Relaxed structures from a DFT study of an adlayer of NH2 on Al/Co-terminated CoAl(110)

They can include metastable forms and reference structures, such as a clean host or a free molecule. Learned potentials proposed many of the starting structures, and made any amorphous part.

A slab (Al32Co32H24N12), relaxed in rev-vdW-DF2 with the first 32 atoms held:
100
Lattice="9.8332 0 0 -3.2777 9.2708 0 0 0 22.5" pbc="T T F"
Al 0 0 6
Co 2.458 0 6
Al 4.917 0 6
Co 7.375 0 6
Co -0.819 2.318 6
Al 1.639 2.318 6
Co 4.097 2.318 6
Al 6.555 2.318 6
Al -1.639 4.635 6
Co 0.819 4.635 6
Al 3.278 4.635 6
Co 5.736 4.635 6
Co -2.458 6.953 6
Al 0 6.953 6
Co 2.458 6.953 6
Al 4.917 6.953 6
Co 0.819 1.159 8.007
Al 3.278 1.159 8.007
Co 5.736 1.159 8.007
Al 8.194 1.159 8.007
Al 0 3.477 8.007
Co 2.458 3.477 8.007
Al 4.917 3.477 8.007
Co 7.375 3.477 8.007
Co -0.819 5.794 8.007
Al 1.639 5.794 8.007
Co 4.097 5.794 8.007
Al 6.555 5.794 8.007
Al -1.639 8.112 8.007
Co 0.819 8.112 8.007
Al 3.278 8.112 8.007
Co 5.736 8.112 8.007
Al -0.001 0 10.014
Al 4.916 0 10.026
Co 7.376 0.024 10.022
Al 1.638 2.318 9.98
Co 4.105 2.307 10.013
Al 6.555 2.318 10.026
Co 9.005 2.329 10.014
Al -1.639 4.636 10.026
Al 3.277 4.636 10.014
Co 5.734 4.612 10.021
Co 0.82 4.66 10.022
Co -2.451 6.942 10.013
Al -0.001 6.953 10.026
Co 2.45 6.965 10.014
Al 4.916 6.954 9.98
Co -0.822 9.247 10.021
Al 8.282 1.158 11.94
Al 4.827 3.477 11.938
Al 1.727 5.794 11.939
Al -1.728 8.113 11.938
Al 3.312 1.079 11.952
Al -0.037 3.558 11.954
Al 6.59 5.714 11.953
Al 3.241 8.193 11.954
Co 5.753 1.192 12.074
Co 0.939 1.337 12.074
Co 2.336 3.299 12.074
Co 7.354 3.444 12.074
Co -0.802 5.827 12.074
Co 4.217 5.973 12.074
Co 5.615 7.935 12.074
Co 0.799 8.08 12.074
N 9.831 0.001 13.258
N 3.275 4.637 13.258
N 8.078 2.221 13.55
N 5.028 2.415 13.548
N 1.522 6.857 13.549
N -1.527 7.051 13.548
N 3.408 0.051 13.593
N 1.637 2.32 13.601
N -0.14 4.586 13.594
N 6.686 4.686 13.593
N 4.916 6.954 13.601
N 3.138 9.22 13.594
H 9.265 0.571 13.906
H 3.84 4.064 13.904
H 2.71 5.206 13.906
H -2.714 8.7 13.905
H 4.227 2.001 14.038
H 8.877 2.634 14.042
H -2.327 6.636 14.04
H 2.322 7.27 14.041
H 7.273 0.246 14.068
H 5.824 4.394 14.062
H 0.718 4.883 14.068
H -0.732 9.032 14.062
H 2.253 1.768 14.212
H 7.338 2.101 14.245
H 5.765 2.535 14.246
H 1.022 2.875 14.21
H 5.531 6.401 14.211
H 0.783 6.738 14.246
H -0.79 7.173 14.246
H 4.301 7.509 14.211
H 4.126 0.061 14.321
H -0.862 4.576 14.317
H 7.404 4.694 14.321
H 2.415 9.21 14.317

A slab (Al32Co32H24N12), relaxed in rev-vdW-DF2 with the first 32 atoms held:
100
Lattice="9.8332 0 0 -3.2777 9.2708 0 0 0 22.5" pbc="T T F"
Al 0 0 6
Co 2.458 0 6
Al 4.917 0 6
Co 7.375 0 6
Co -0.819 2.318 6
Al 1.639 2.318 6
Co 4.097 2.318 6
Al 6.555 2.318 6
Al -1.639 4.635 6
Co 0.819 4.635 6
Al 3.278 4.635 6
Co 5.736 4.635 6
Co -2.458 6.953 6
Al 0 6.953 6
Co 2.458 6.953 6
Al 4.917 6.953 6
Co 0.819 1.159 8.007
Al 3.278 1.159 8.007
Co 5.736 1.159 8.007
Al 8.194 1.159 8.007
Al 0 3.477 8.007
Co 2.458 3.477 8.007
Al 4.917 3.477 8.007
Co 7.375 3.477 8.007
Co -0.819 5.794 8.007
Al 1.639 5.794 8.007
Co 4.097 5.794 8.007
Al 6.555 5.794 8.007
Al -1.639 8.112 8.007
Co 0.819 8.112 8.007
Al 3.278 8.112 8.007
Co 5.736 8.112 8.007
Al 0.019 0.015 9.93
Al 1.653 2.308 9.94
Al 3.307 4.627 9.919
Al 4.948 6.968 9.943
Co 7.375 0.024 10.011
Al 6.528 2.282 10.047
Co 8.974 2.319 9.986
Co 0.801 4.646 9.981
Co 5.739 4.629 10.044
Al 8.184 4.651 10.018
Co 2.433 6.957 9.982
Co 4.133 2.275 10.106
Co -2.427 6.936 10.113
Al -0.024 6.945 10.092
Co -0.784 9.241 10.126
Al 1.628 9.255 10.092
Co 0.745 1.249 11.8
Co 2.471 3.558 11.777
Co 4.101 5.841 11.783
Co 5.708 8.286 11.8
Al 0.024 3.437 11.931
Co 7.301 3.471 11.889
Al 1.684 5.742 11.934
Al 3.328 8.05 11.924
Co 5.786 0.999 12.152
Al 3.086 1.24 12.233
Co -0.873 5.645 12.155
Al 6.383 5.885 12.223
Co 0.798 7.957 12.171
Al -1.811 8.188 12.226
Al 4.808 3.507 12.253
Al 8.239 1.332 12.426
N 4.467 1.297 13.564
N 1.543 1.387 13.604
N 6.242 3.514 13.569
N 3.21 3.68 13.589
N -0.072 4.346 13.576
N 4.789 5.977 13.603
N 7.701 5.958 13.607
N 1.629 6.678 13.579
N -0.482 8.277 13.608
N 6.455 8.304 13.59
N 3.31 8.972 13.574
H 1.283 2.307 13.963
H 2.964 4.583 13.998
H 2.519 6.924 14.02
H 6.526 2.687 14.095
H 0.774 4.602 14.09
H 4.567 6.87 14.05
H 4.191 9.168 14.064
H 6.155 9.171 14.07
H 4.47 0.488 14.188
H 1.133 0.685 14.225
H 4.604 2.119 14.161
H 2.911 2.941 14.231
H -0.78 4.016 14.239
H 6.261 4.311 14.21
H 7.795 5.172 14.246
H -2.095 6.805 14.176
H 6.136 7.526 14.171
H -0.514 9.132 14.171
H 4.558 5.225 14.257
H 0.943 6.522 14.321
H -0.439 7.499 14.266
H 2.591 8.874 14.294
N 8.464 1.501 14.386
H -0.587 2.054 14.737
H 7.727 1.544 15.094

A slab (Al32Co32H24N12), relaxed in rev-vdW-DF2 with the first 32 atoms held:
100
Lattice="9.8332 0 0 -3.2777 9.2708 0 0 0 22.5" pbc="T T F"
Al 0 0 6
Co 2.458 0 6
Al 4.917 0 6
Co 7.375 0 6
Co -0.819 2.318 6
Al 1.639 2.318 6
Co 4.097 2.318 6
Al 6.555 2.318 6
Al -1.639 4.635 6
Co 0.819 4.635 6
Al 3.278 4.635 6
Co 5.736 4.635 6
Co -2.458 6.953 6
Al 0 6.953 6
Co 2.458 6.953 6
Al 4.917 6.953 6
Co 0.819 1.159 8.007
Al 3.278 1.159 8.007
Co 5.736 1.159 8.007
Al 8.194 1.159 8.007
Al 0 3.477 8.007
Co 2.458 3.477 8.007
Al 4.917 3.477 8.007
Co 7.375 3.477 8.007
Co -0.819 5.794 8.007
Al 1.639 5.794 8.007
Co 4.097 5.794 8.007
Al 6.555 5.794 8.007
Al -1.639 8.112 8.007
Co 0.819 8.112 8.007
Al 3.278 8.112 8.007
Co 5.736 8.112 8.007
Al 1.682 2.384 9.917
Co 4.129 2.293 10.008
Al 6.594 2.291 10.041
Co 9.014 2.312 10.036
Al 3.28 4.636 9.996
Co 5.742 4.584 10.017
Al 8.194 4.623 10.024
Co 0.801 4.679 10.006
Al 4.893 6.923 9.993
Co 7.354 6.93 10.03
Al -0.034 6.974 10.031
Co 2.432 6.965 10.013
Co -0.816 9.265 9.999
Al 1.648 9.267 10.023
Al 6.545 9.263 10.048
Co 7.394 0.016 10.066
Co 1.017 1.423 11.813
Al 3.321 1.103 11.943
Al 0.009 3.567 11.943
Al 1.621 5.847 11.948
Al 3.232 8.139 11.938
Al 4.929 3.381 11.956
Al 6.57 5.642 11.96
Al -1.804 8.188 11.96
Co 5.802 1.146 12.082
Co 7.394 3.434 12.098
Co 2.521 3.571 12.104
Co -0.851 5.846 12.078
Co 0.79 8.101 12.075
Al 8.454 1.048 12.154
Co 4.037 5.655 12.196
Co 5.544 7.68 12.162
N 1.599 2.268 13.442
N -1.583 7.091 13.529
N 5.971 9.056 13.476
N 3.394 0.071 13.583
H 0.343 0.197 13.647
N 5.083 2.349 13.588
N 8.096 2.303 13.567
N -0.132 4.605 13.566
N 3.229 4.565 13.583
N 6.699 4.659 13.61
N 4.769 6.725 13.602
N 1.465 6.883 13.58
N 3.144 9.17 13.583
H 1.049 2.894 14.042
H 7.384 6.819 14.003
H -0.76 9.03 14.015
H 7.247 0.24 14.081
H 2.262 1.786 14.062
H 4.267 1.948 14.059
H -0.887 2.575 14.069
H 5.908 4.244 14.108
H 0.688 4.96 14.065
H 2.264 7.285 14.079
H 3.849 4.012 14.191
H 2.646 5.156 14.19
H 5.371 6.157 14.213
H 4.146 7.285 14.204
H 4.091 0.057 14.333
H 7.398 2.141 14.298
H 5.82 2.407 14.294
H -0.857 4.462 14.27
H 7.44 4.801 14.298
H 0.708 6.81 14.262
H -0.876 7.197 14.261
H 2.382 9.189 14.26
H 5.607 8.772 14.4

A slab (Al32Co32H24N12), relaxed in rev-vdW-DF2 with the first 32 atoms held:
100
Lattice="9.8332 0 0 -3.2777 9.2708 0 0 0 22.5" pbc="T T F"
Al 0 0 6
Co 2.458 0 6
Al 4.917 0 6
Co 7.375 0 6
Co -0.819 2.318 6
Al 1.639 2.318 6
Co 4.097 2.318 6
Al 6.555 2.318 6
Al -1.639 4.635 6
Co 0.819 4.635 6
Al 3.278 4.635 6
Co 5.736 4.635 6
Co -2.458 6.953 6
Al 0 6.953 6
Co 2.458 6.953 6
Al 4.917 6.953 6
Co 0.819 1.159 8.007
Al 3.278 1.159 8.007
Co 5.736 1.159 8.007
Al 8.194 1.159 8.007
Al 0 3.477 8.007
Co 2.458 3.477 8.007
Al 4.917 3.477 8.007
Co 7.375 3.477 8.007
Co -0.819 5.794 8.007
Al 1.639 5.794 8.007
Co 4.097 5.794 8.007
Al 6.555 5.794 8.007
Al -1.639 8.112 8.007
Co 0.819 8.112 8.007
Al 3.278 8.112 8.007
Co 5.736 8.112 8.007
Al 1.682 2.383 9.918
Co 4.129 2.293 10.008
Al 6.594 2.291 10.042
Co 9.014 2.312 10.036
Al 3.279 4.635 9.996
Co 5.741 4.584 10.017
Al 8.194 4.623 10.024
Co 0.802 4.679 10.006
Al 4.892 6.923 9.992
Co 7.354 6.93 10.03
Al -0.034 6.974 10.031
Co 2.431 6.964 10.013
Co -0.816 9.265 9.999
Al 1.648 9.267 10.023
Al 6.545 9.263 10.049
Co 7.394 0.016 10.066
Co 1.016 1.422 11.814
Al 3.321 1.103 11.942
Al 0.009 3.567 11.943
Al 1.621 5.846 11.947
Al 3.233 8.139 11.938
Al 4.929 3.381 11.956
Al 6.57 5.641 11.96
Al -1.803 8.186 11.96
Co 5.801 1.146 12.082
Co 7.394 3.433 12.098
Co 2.521 3.572 12.104
Co -0.85 5.846 12.078
Co 0.791 8.101 12.074
Al 8.453 1.05 12.154
Co 4.038 5.654 12.195
Co 5.544 7.679 12.16
N 1.603 2.268 13.44
N -1.583 7.089 13.531
N 5.97 9.056 13.474
N 3.395 0.069 13.58
H 0.344 0.196 13.645
N 5.083 2.348 13.588
N 8.095 2.304 13.569
N -0.13 4.604 13.567
N 3.23 4.564 13.583
N 6.7 4.658 13.61
N 4.77 6.724 13.601
N 1.467 6.882 13.579
N 3.145 9.17 13.582
H 1.05 2.892 14.041
H 7.386 6.813 14.006
H -0.759 9.032 14.013
H 7.248 0.24 14.082
H 2.267 1.79 14.061
H 4.266 1.946 14.058
H -0.889 2.578 14.071
H 5.91 4.241 14.109
H 0.69 4.961 14.065
H 2.265 7.284 14.079
H 3.848 4.01 14.191
H 2.646 5.154 14.19
H 5.37 6.155 14.212
H 4.146 7.283 14.203
H 4.092 0.054 14.329
H 7.396 2.143 14.299
H 5.819 2.403 14.295
H -0.855 4.464 14.272
H 7.442 4.797 14.297
H 0.708 6.81 14.26
H -0.876 7.199 14.262
H 2.383 9.188 14.26
H 5.605 8.77 14.396

A slab (Al32Co32H26N13), relaxed in rev-vdW-DF2 with the first 32 atoms held:
103
Lattice="9.8332 0 0 -3.2777 9.2708 0 0 0 22.5" pbc="T T F"
Al 0 0 6
Co 2.458 0 6
Al 4.917 0 6
Co 7.375 0 6
Co -0.819 2.318 6
Al 1.639 2.318 6
Co 4.097 2.318 6
Al 6.555 2.318 6
Al -1.639 4.635 6
Co 0.819 4.635 6
Al 3.278 4.635 6
Co 5.736 4.635 6
Co -2.458 6.953 6
Al 0 6.953 6
Co 2.458 6.953 6
Al 4.917 6.953 6
Co 0.819 1.159 8.007
Al 3.278 1.159 8.007
Co 5.736 1.159 8.007
Al 8.194 1.159 8.007
Al 0 3.477 8.007
Co 2.458 3.477 8.007
Al 4.917 3.477 8.007
Co 7.375 3.477 8.007
Co -0.819 5.794 8.007
Al 1.639 5.794 8.007
Co 4.097 5.794 8.007
Al 6.555 5.794 8.007
Al -1.639 8.112 8.007
Co 0.819 8.112 8.007
Al 3.278 8.112 8.007
Co 5.736 8.112 8.007
Al 6.524 9.221 9.934
Co 7.374 0.024 9.992
Al 4.922 0.06 9.989
Co -0.804 2.287 10.025
Al 1.648 2.28 10.003
Al 6.607 2.371 10.02
Co 0.847 4.64 10.016
Al 8.198 4.596 10.002
Al 3.304 4.668 10.043
Co -2.434 6.948 10.008
Al 4.888 6.944 9.976
Al 0.007 6.963 9.955
Co -0.841 9.259 10.04
Co 4.105 2.353 10.101
Co 5.738 4.618 10.068
Co 2.445 6.942 10.059
Co -0.797 5.84 11.82
Co 0.694 8.249 11.811
Co 0.653 0.921 11.865
Co 5.958 1.254 11.891
Co 2.534 3.415 11.865
Al 6.564 5.821 11.931
Co 5.585 8.101 11.886
Al 0.077 3.417 11.976
Al 3.134 8.235 12.035
Co 7.516 3.506 12.16
Al 1.566 5.839 12.207
Co 4.165 5.92 12.15
Al 3.104 1.15 12.358
Al -1.652 8.036 12.468
Al 4.663 3.616 12.984
N 5.198 7.051 13.437
Al 7.934 0.85 13.502
N 1.305 3.348 13.489
N 7.027 4.936 13.517
N 0.064 5.794 13.541
N 1.785 8.229 13.467
N 5.554 2.003 13.591
N 2.866 5.793 13.602
N -0.005 0.638 13.665
H 1.628 2.475 13.923
N 8.218 2.707 13.858
H 7.933 5.124 13.948
H 5.943 6.612 13.993
H -3.085 8.973 14.044
H 1.631 9.103 13.965
H 4.752 1.525 14.066
H -0.636 2.868 14.128
H 3.024 4.937 14.143
H -0.216 6.638 14.075
H 1.501 7.481 14.106
H 4.63 7.583 14.137
H 1.492 4.098 14.16
H 6.324 4.649 14.235
H -0.03 4.984 14.157
H 3.026 6.57 14.248
N 3.045 1.141 14.306
H 0.472 1.272 14.32
H 6.227 2.19 14.336
N -1.647 7.759 14.419
H 7.68 3.179 14.588
H 2.989 0.263 14.821
H -2.04 6.908 14.824
N 4.623 4.083 14.88
H 3.134 1.923 14.96
H -1.739 8.483 15.133
N 4.149 9.252 15.095
H 4.444 4.97 15.352
H 3.195 9.182 15.445
H 4.846 3.39 15.598
H 8.05 0.095 15.898

A slab (Al32Co32H26N13), relaxed in rev-vdW-DF2 with the first 32 atoms held:
103
Lattice="9.8332 0 0 -3.2777 9.2708 0 0 0 22.5" pbc="T T F"
Al 0 0 6
Co 2.458 0 6
Al 4.917 0 6
Co 7.375 0 6
Co -0.819 2.318 6
Al 1.639 2.318 6
Co 4.097 2.318 6
Al 6.555 2.318 6
Al -1.639 4.635 6
Co 0.819 4.635 6
Al 3.278 4.635 6
Co 5.736 4.635 6
Co -2.458 6.953 6
Al 0 6.953 6
Co 2.458 6.953 6
Al 4.917 6.953 6
Co 0.819 1.159 8.007
Al 3.278 1.159 8.007
Co 5.736 1.159 8.007
Al 8.194 1.159 8.007
Al 0 3.477 8.007
Co 2.458 3.477 8.007
Al 4.917 3.477 8.007
Co 7.375 3.477 8.007
Co -0.819 5.794 8.007
Al 1.639 5.794 8.007
Co 4.097 5.794 8.007
Al 6.555 5.794 8.007
Al -1.639 8.112 8.007
Co 0.819 8.112 8.007
Al 3.278 8.112 8.007
Co 5.736 8.112 8.007
Al 4.943 0.01 9.935
Co 2.478 0.012 9.968
Al 0.033 0.067 9.962
Co -0.812 2.325 10.034
Co 4.117 2.272 9.997
Al 6.588 2.289 10.009
Al 3.26 4.618 9.992
Al 8.168 4.626 10.007
Co 2.421 6.935 10.02
Al 4.891 6.935 10.041
Al -0.03 6.954 10.038
Co 7.336 6.963 10.027
Co 4.13 9.253 9.979
Al 1.672 2.309 10.055
Co 0.805 4.652 10.079
Co 5.716 4.658 10.066
Co 5.845 1.017 11.921
Co 7.399 3.343 11.94
Co 0.903 8.301 11.858
Co 5.796 8.333 11.862
Co 0.829 1.219 12.017
Al 4.96 3.336 11.953
Co 2.539 3.519 12.015
Co -1.037 5.799 11.994
Al 3.33 8.05 11.962
Al -1.609 8.203 11.951
Al 0.052 3.436 12.07
Co 3.876 5.658 12.072
Al 1.405 5.937 12.279
Al 6.348 5.962 12.281
N -0.741 4.474 13.442
Al 8.238 1.488 13.529
N 6.144 3.504 13.461
N 3.388 4.379 13.51
N -1.34 7.161 13.496
Al 3.228 1.71 13.606
N 3.629 7.068 13.557
N 0.556 9.137 13.573
N 5.641 8.959 13.667
N 6.457 0.806 13.786
N 1.438 1.228 13.909
H 8.2 4.212 13.872
H 5.987 4.401 13.94
H 4.457 6.71 14.049
H -2.14 6.815 14.042
H -0.479 6.903 13.997
H 4.177 4.049 14.072
H -0.161 4.986 14.13
H 2.816 6.734 14.096
H -0.18 8.601 14.052
H 6.156 2.819 14.216
H 2.77 4.88 14.159
H 4.934 8.394 14.155
H 6.506 8.907 14.203
H 1.394 9.054 14.15
H 3.233 9.116 14.151
H 1.446 0.316 14.388
H 5.79 1.297 14.412
N 6.173 6.024 14.377
N 1.214 6.062 14.4
H 0.812 1.82 14.49
H 6.023 6.924 14.84
H 1.231 6.963 14.887
H 6.766 5.503 15.034
H 1.326 5.355 15.135
N 4.094 2.102 15.242
N 8.785 2.16 15.198
H -1.088 3.131 15.496
H 3.98 2.984 15.745
H 3.961 1.369 15.945
H 8.526 1.585 16.004

A slab (Al32Co32H26N13), relaxed in rev-vdW-DF2 with the first 32 atoms held:
103
Lattice="9.8332 0 0 -3.2777 9.2708 0 0 0 22.5" pbc="T T F"
Al 0 0 6
Co 2.458 0 6
Al 4.917 0 6
Co 7.375 0 6
Co -0.819 2.318 6
Al 1.639 2.318 6
Co 4.097 2.318 6
Al 6.555 2.318 6
Al -1.639 4.635 6
Co 0.819 4.635 6
Al 3.278 4.635 6
Co 5.736 4.635 6
Co -2.458 6.953 6
Al 0 6.953 6
Co 2.458 6.953 6
Al 4.917 6.953 6
Co 0.819 1.159 8.007
Al 3.278 1.159 8.007
Co 5.736 1.159 8.007
Al 8.194 1.159 8.007
Al 0 3.477 8.007
Co 2.458 3.477 8.007
Al 4.917 3.477 8.007
Co 7.375 3.477 8.007
Co -0.819 5.794 8.007
Al 1.639 5.794 8.007
Co 4.097 5.794 8.007
Al 6.555 5.794 8.007
Al -1.639 8.112 8.007
Co 0.819 8.112 8.007
Al 3.278 8.112 8.007
Co 5.736 8.112 8.007
Co 2.468 0 9.995
Al 4.929 0.024 9.957
Al 0.032 0.058 9.969
Co -0.8 2.318 10.033
Al 1.698 2.286 10.018
Co 4.127 2.292 9.997
Co 0.792 4.611 9.977
Al 3.278 4.626 10.017
Al 8.167 4.628 10.012
Al -0.054 6.967 9.984
Co 2.44 6.966 9.967
Co 7.329 6.963 10.049
Co 4.116 9.253 9.991
Al 6.615 2.308 10.078
Co 5.728 4.654 10.107
Al 4.892 6.942 10.074
Al 1.453 5.874 11.835
Co 5.81 1.033 11.943
Co 0.889 8.236 11.87
Co 5.815 8.374 11.889
Co 0.987 1.134 12.021
Al 0.173 3.348 11.98
Al 4.972 3.332 12.015
Co 2.608 3.402 11.99
Co -0.909 5.754 12.02
Al 3.336 8.044 12.006
Al -1.589 8.082 12.046
Co 7.421 3.558 12.119
Co 3.708 5.612 12.245
Al 6.335 5.994 12.258
N -0.914 4.225 13.145
Al 3.27 1.649 13.6
Al 8.091 1.641 13.576
N 6.007 3.612 13.588
N 2.983 4.389 13.593
N -1.17 6.961 13.61
N 0.543 9.068 13.609
N 5.538 9.122 13.646
N 3.411 7.092 13.679
N 6.356 0.9 13.844
N 1.447 1.248 13.948
H 5.808 4.498 14.054
H -0.268 6.83 14.071
H -0.207 8.558 14.094
H 3.74 4.128 14.234
H -0.992 4.37 14.152
H 2.223 4.742 14.197
N 6.08 6.21 14.247
H -1.913 6.554 14.181
H 4.225 6.768 14.231
H 2.558 6.858 14.194
H 4.851 8.558 14.165
H 1.377 8.939 14.184
H 6.408 9.104 14.177
H 3.158 9.212 14.204
H 6.037 2.915 14.33
H 0.887 1.953 14.449
H 1.396 0.394 14.524
H 5.659 1.358 14.467
H 6.119 7.186 14.54
H 6.569 5.683 14.982
N 4.067 2.057 15.285
N 8.717 2.311 15.252
H 8.093 3.021 15.651
H 3.982 2.956 15.762
H 0.421 3.921 15.766
H 3.858 1.348 15.994
H 8.747 1.572 15.964
N 0.949 4.791 15.963
H 0.3 5.424 16.439
H 1.66 4.544 16.657

A slab (Al32Co32H26N13), relaxed in rev-vdW-DF2 with the first 32 atoms held:
103
Lattice="9.8332 0 0 -3.2777 9.2708 0 0 0 22.5" pbc="T T F"
Al 0 0 6
Co 2.458 0 6
Al 4.917 0 6
Co 7.375 0 6
Co -0.819 2.318 6
Al 1.639 2.318 6
Co 4.097 2.318 6
Al 6.555 2.318 6
Al -1.639 4.635 6
Co 0.819 4.635 6
Al 3.278 4.635 6
Co 5.736 4.635 6
Co -2.458 6.953 6
Al 0 6.953 6
Co 2.458 6.953 6
Al 4.917 6.953 6
Co 0.819 1.159 8.007
Al 3.278 1.159 8.007
Co 5.736 1.159 8.007
Al 8.194 1.159 8.007
Al 0 3.477 8.007
Co 2.458 3.477 8.007
Al 4.917 3.477 8.007
Co 7.375 3.477 8.007
Co -0.819 5.794 8.007
Al 1.639 5.794 8.007
Co 4.097 5.794 8.007
Al 6.555 5.794 8.007
Al -1.639 8.112 8.007
Co 0.819 8.112 8.007
Al 3.278 8.112 8.007
Co 5.736 8.112 8.007
Al 6.524 9.22 9.935
Co 7.373 0.024 9.992
Al 4.921 0.059 9.989
Co -0.804 2.288 10.025
Al 1.648 2.28 10.003
Al 6.607 2.37 10.021
Co 0.846 4.641 10.016
Al 8.198 4.596 10.001
Al 3.304 4.668 10.043
Co -2.434 6.949 10.008
Al 4.887 6.944 9.976
Al 0.007 6.963 9.956
Co -0.841 9.26 10.04
Co 4.106 2.353 10.101
Co 5.737 4.619 10.068
Co 2.444 6.941 10.059
Co -0.798 5.84 11.82
Co 0.692 8.251 11.812
Co 0.65 0.923 11.865
Co 5.953 1.254 11.892
Co 2.533 3.415 11.864
Al 6.563 5.822 11.93
Co 5.583 8.101 11.886
Al 0.076 3.418 11.976
Al 3.133 8.235 12.036
Co 4.164 5.919 12.149
Co 7.512 3.508 12.158
Al 1.565 5.839 12.206
Al 3.101 1.151 12.361
Al -1.655 8.037 12.467
Al 4.667 3.612 12.981
N 5.195 7.05 13.436
Al 7.933 0.849 13.503
N 1.302 3.349 13.488
N 7.026 4.937 13.516
N 0.063 5.795 13.541
N 1.783 8.226 13.467
N 5.552 1.996 13.595
N 2.865 5.789 13.601
N -0.007 0.64 13.665
H 1.625 2.475 13.923
N 8.214 2.707 13.855
H 7.931 5.127 13.949
H 5.939 6.61 13.992
H -3.087 8.975 14.045
H 1.632 9.1 13.968
H 4.749 1.519 14.071
H -0.641 2.87 14.128
H 3.024 4.932 14.14
H -0.219 6.639 14.074
H 1.499 7.478 14.104
H 4.627 7.582 14.136
H 1.488 4.098 14.159
H 6.32 4.65 14.234
H -0.031 4.986 14.158
H 3.026 6.564 14.248
N 3.041 1.143 14.309
H 0.468 1.274 14.32
H 6.226 2.184 14.339
N -1.652 7.76 14.418
H 7.673 3.182 14.582
H 2.986 0.267 14.826
H -2.045 6.909 14.824
N 4.626 4.08 14.879
H 3.131 1.927 14.961
H -1.739 8.484 15.132
N 4.148 9.25 15.095
H 4.441 4.965 15.355
H 3.195 9.169 15.444
H 4.847 3.385 15.595
H 8.049 0.085 15.899

A slab (Al32Co32H28N14), relaxed in rev-vdW-DF2 with the first 32 atoms held:
106
Lattice="9.8332 0 0 -3.2777 9.2708 0 0 0 22.5" pbc="T T F"
Al 0 0 6
Co 2.458 0 6
Al 4.917 0 6
Co 7.375 0 6
Co -0.819 2.318 6
Al 1.639 2.318 6
Co 4.097 2.318 6
Al 6.555 2.318 6
Al -1.639 4.635 6
Co 0.819 4.635 6
Al 3.278 4.635 6
Co 5.736 4.635 6
Co -2.458 6.953 6
Al 0 6.953 6
Co 2.458 6.953 6
Al 4.917 6.953 6
Co 0.819 1.159 8.007
Al 3.278 1.159 8.007
Co 5.736 1.159 8.007
Al 8.194 1.159 8.007
Al 0 3.477 8.007
Co 2.458 3.477 8.007
Al 4.917 3.477 8.007
Co 7.375 3.477 8.007
Co -0.819 5.794 8.007
Al 1.639 5.794 8.007
Co 4.097 5.794 8.007
Al 6.555 5.794 8.007
Al -1.639 8.112 8.007
Co 0.819 8.112 8.007
Al 3.278 8.112 8.007
Co 5.736 8.112 8.007
Al 0.011 0.041 9.988
Co 2.478 0.019 10.031
Al 4.927 0.041 9.989
Co 7.395 0.019 10.031
Al 1.642 2.345 10.039
Al 6.558 2.345 10.039
Al -1.613 4.637 10.022
Co 0.803 4.612 9.988
Al 3.303 4.637 10.022
Co 5.719 4.612 9.988
Al -0.03 6.928 9.988
Al 4.886 6.928 9.988
Co 2.448 6.954 9.973
Co 7.364 6.954 9.973
Co 4.086 2.323 10.095
Co 9.002 2.323 10.095
Co 0.874 8.101 11.847
Co 5.79 8.101 11.846
Al 1.565 5.748 11.908
Al 6.481 5.749 11.908
Al -1.681 8.114 11.942
Al 3.236 8.114 11.942
Co 0.821 1.276 11.951
Co 5.738 1.276 11.951
Co 2.554 3.498 11.97
Co 7.471 3.499 11.97
Co -0.868 5.81 12.059
Co 4.049 5.81 12.06
Al 3.347 1.097 12.394
Al 8.263 1.097 12.393
N -1.48 7.112 13.512
N 3.437 7.113 13.513
N 1.802 0.977 13.634
N 6.718 0.978 13.633
Al 0.321 3.009 13.619
Al 5.238 3.008 13.619
N -0.264 4.814 13.621
N 4.652 4.813 13.622
N 0.814 8.87 13.577
N 5.73 8.871 13.576
N 2.094 3.634 13.882
N 7.011 3.635 13.882
H 1.736 0.038 14.051
H 6.653 0.039 14.051
H -0.634 7.044 14.083
H 4.284 7.045 14.084
H 1.679 9.109 14.054
H 6.596 9.109 14.053
H -1.131 4.886 14.159
H 3.785 4.886 14.16
H -2.287 6.778 14.198
H 2.63 6.778 14.197
H 2.021 4.567 14.318
H 6.937 4.567 14.318
H 0.412 5.38 14.257
H 5.327 5.38 14.257
H 0.171 8.499 14.279
H 5.087 8.5 14.278
H 1.894 1.608 14.438
H 6.811 1.61 14.437
H 2.821 3.12 14.429
H 7.738 3.121 14.429
N -0.504 2.413 15.193
N 4.413 2.413 15.194
N 1.534 6.234 15.241
N 6.452 6.236 15.241
H -0.485 1.446 15.514
H 4.432 1.446 15.515
H 1.082 7.069 15.635
H 5.999 7.071 15.634
H -0.405 3.014 16.015
H 4.512 3.014 16.016
H 1.882 5.738 16.073
H 6.801 5.74 16.072
